Relaxed structures: Fm-3m KCl(110) on R-3m RbTmS2(10-14)

4 cells of KCl(110) on 3 of RbTmS2(10-14), with [1-10] along [20-2-1]; the film is strained by +0.7% and −4.3% in the plane and +0.4% along its normal. The learned potential PET-MAD placed the film on the substrate, for up to three pairs of terminations. DFT then relaxed up to 6 Å on each side of the interface, with the rest of the substrate held and the rest of the film rigid, and the same atoms of each slab alone.

The interface (36 Cl, 36 K, 21 Rb, 42 S and 21 Tm atoms), relaxed in r2SCAN+rVV10:
156
Lattice="0 8.8867 0 -11.9452 0 0 0 0 53.76" pbc="T T F"
Rb -11.94 6.9 7.43
Rb -7.958 6.9 7.43
Rb -3.977 6.9 7.43
S -9.953 0.661 7.487
S -5.971 0.661 7.487
S -1.99 0.661 7.487
Tm -7.963 2.396 7.934
Tm -3.982 2.396 7.934
Tm 0 2.396 7.934
S -9.954 4.309 7.921
S -5.973 4.309 7.921
S -1.991 4.309 7.921
S -7.964 2.485 10.582
S -3.982 2.485 10.582
S 0 2.485 10.582
Tm -9.955 4.403 10.688
Tm -5.973 4.403 10.688
Tm -1.992 4.403 10.688
Rb -9.952 8.766 10.681
Rb -5.971 8.766 10.681
Rb -1.989 8.766 10.681
S -7.964 6.242 10.898
S -3.982 6.242 10.898
S -0.001 6.242 10.898
S -9.954 4.356 13.474
S -5.973 4.356 13.474
S -1.991 4.356 13.474
Rb -7.963 1.751 13.706
Rb -3.982 1.751 13.706
Rb 0 1.751 13.706
Tm -7.963 6.194 13.706
Tm -3.982 6.194 13.706
Tm 0 6.194 13.706
S -9.954 8.032 13.937
S -5.973 8.032 13.937
S -1.991 8.032 13.937
S -7.963 6.14 16.425
S -3.982 6.14 16.425
S 0 6.14 16.425
Rb -9.954 3.535 16.657
Rb -5.973 3.535 16.657
Rb -1.991 3.535 16.657
Tm -9.954 7.978 16.657
Tm -5.973 7.978 16.657
Tm -1.991 7.978 16.657
S -7.963 0.929 16.888
S -3.982 0.929 16.888
S 0 0.929 16.888
S -9.954 7.924 19.375
S -5.973 7.924 19.375
S -1.991 7.924 19.375
Tm -7.963 0.875 19.607
Tm -3.982 0.875 19.607
Tm 0 0.875 19.607
Rb -7.963 5.319 19.607
Rb -3.982 5.319 19.607
Rb 0 5.319 19.607
S -9.954 2.713 19.839
S -5.973 2.713 19.839
S -1.991 2.713 19.839
S -7.964 0.836 22.314
S -3.969 0.839 22.372
S -0.013 0.839 22.372
Tm -9.988 2.648 22.543
Tm -5.939 2.649 22.543
S -7.964 4.524 22.549
Rb -10.001 7.148 22.535
Rb -5.926 7.148 22.534
Tm -1.991 2.675 22.661
Rb -1.991 7.141 22.778
S -3.975 4.512 22.86
S -0.008 4.512 22.861
Tm -7.964 4.63 25.069
S -9.838 2.704 25.244
S -6.09 2.705 25.243
Rb -7.963 0.133 25.429
S -1.992 2.679 25.439
Tm -11.837 4.529 25.57
Tm -4.093 4.53 25.568
S -9.867 6.318 25.692
S -6.062 6.319 25.688
Rb -11.839 0.124 25.801
Rb -4.091 0.124 25.8
S -1.993 6.182 26.066
Cl -11.093 3.926 28.297
Cl -4.845 3.928 28.297
K -7.97 3.311 28.423
K -7.976 7.436 28.418
K -1.997 3.528 28.676
K -2.002 7.792 28.795
Cl -10.923 8.295 28.785
Cl -5.027 8.299 28.78
Cl -7.973 1.308 30.703
Cl -7.972 5.536 30.724
K -10.957 5.912 30.747
K -4.987 5.916 30.745
Cl -2 1.351 30.832
K -10.952 1.557 30.807
K -4.993 1.561 30.804
Cl -1.999 5.705 30.936
K -7.971 7.996 32.946
K -7.972 3.532 33.038
Cl -10.954 3.672 33.03
Cl -4.99 3.673 33.029
K -1.999 8.035 33.048
Cl -10.952 8.095 33.018
Cl -4.991 8.096 33.016
K -2 3.565 33.092
K -10.958 1.387 35.24
Cl -7.971 1.387 35.24
K -4.985 1.387 35.24
Cl -1.999 1.387 35.24
K -10.958 5.831 35.24
Cl -7.971 5.831 35.24
K -4.985 5.831 35.24
Cl -1.999 5.831 35.24
Cl -10.958 3.609 37.456
K -7.971 3.609 37.456
Cl -4.985 3.609 37.456
K -1.999 3.609 37.456
Cl -10.958 8.052 37.456
K -7.971 8.052 37.456
Cl -4.985 8.052 37.456
K -1.999 8.052 37.456
K -10.958 1.387 39.671
Cl -7.971 1.387 39.671
K -4.985 1.387 39.671
Cl -1.999 1.387 39.671
K -10.958 5.831 39.671
Cl -7.971 5.831 39.671
K -4.985 5.831 39.671
Cl -1.999 5.831 39.671
Cl -10.958 3.609 41.887
K -7.971 3.609 41.887
Cl -4.985 3.609 41.887
K -1.999 3.609 41.887
Cl -10.958 8.052 41.887
K -7.971 8.052 41.887
Cl -4.985 8.052 41.887
K -1.999 8.052 41.887
K -10.955 1.39 44.128
Cl -7.965 1.387 44.121
K -4.983 1.39 44.128
Cl -1.993 1.387 44.121
K -10.955 5.833 44.128
Cl -7.965 5.83 44.121
K -4.983 5.833 44.128
Cl -1.993 5.83 44.121
K -7.974 3.604 46.228
K -2.001 3.604 46.228
K -7.974 8.048 46.228
K -2.001 8.048 46.228
Cl -10.958 3.613 46.282
Cl -4.986 3.613 46.282
Cl -10.958 8.056 46.282
Cl -4.986 8.056 46.282

The strained slab of Fm-3m KCl(110) alone (36 Cl and 36 K atoms), relaxed in r2SCAN+rVV10:
72
Lattice="0 8.8867 0 -11.9452 0 0 0 0 30.72" pbc="T T F"
Cl -10.957 3.611 6.536
Cl -4.982 3.613 6.536
Cl -10.958 8.057 6.535
Cl -4.984 8.059 6.539
K -7.97 3.603 6.612
K -1.997 3.601 6.614
K -7.972 8.048 6.613
K -1.998 8.042 6.615
K -10.956 1.389 8.683
Cl -7.971 1.386 8.724
K -4.983 1.39 8.684
Cl -1.997 1.383 8.725
K -10.957 5.833 8.682
Cl -7.971 5.831 8.722
K -4.984 5.832 8.682
Cl -1.998 5.825 8.726
Cl -10.958 3.612 10.931
Cl -4.987 3.61 10.929
K -1.998 3.604 10.949
Cl -10.953 8.056 10.929
Cl -4.983 8.054 10.929
K -7.972 3.604 10.951
K -1.995 8.048 10.952
K -7.968 8.051 10.951
K -10.955 1.387 13.144
Cl -7.968 1.387 13.144
K -4.982 1.387 13.144
Cl -1.996 1.387 13.144
K -10.955 5.83 13.144
Cl -7.968 5.83 13.144
K -4.982 5.83 13.144
Cl -1.996 5.83 13.144
Cl -10.955 3.609 15.359
K -7.968 3.609 15.359
Cl -4.982 3.609 15.359
K -1.996 3.609 15.359
Cl -10.955 8.052 15.359
K -7.968 8.052 15.359
Cl -4.982 8.052 15.359
K -1.996 8.052 15.359
K -10.955 1.387 17.575
Cl -7.968 1.387 17.575
K -4.982 1.387 17.575
Cl -1.996 1.387 17.575
K -10.955 5.83 17.575
Cl -7.968 5.83 17.575
K -4.982 5.83 17.575
Cl -1.996 5.83 17.575
Cl -10.955 3.609 19.79
K -7.968 3.609 19.79
Cl -4.982 3.609 19.79
K -1.996 3.609 19.79
Cl -10.955 8.052 19.79
K -7.968 8.052 19.79
Cl -4.982 8.052 19.79
K -1.996 8.052 19.79
K -10.952 1.39 22.031
Cl -7.962 1.387 22.025
K -4.98 1.39 22.031
Cl -1.99 1.387 22.025
K -10.952 5.833 22.031
Cl -7.962 5.83 22.025
K -4.98 5.833 22.031
Cl -1.99 5.83 22.025
K -7.97 3.604 24.131
K -1.998 3.604 24.131
K -7.97 8.048 24.131
K -1.998 8.048 24.131
Cl -10.955 3.612 24.185
Cl -4.982 3.612 24.185
Cl -10.955 8.056 24.185
Cl -4.982 8.056 24.185
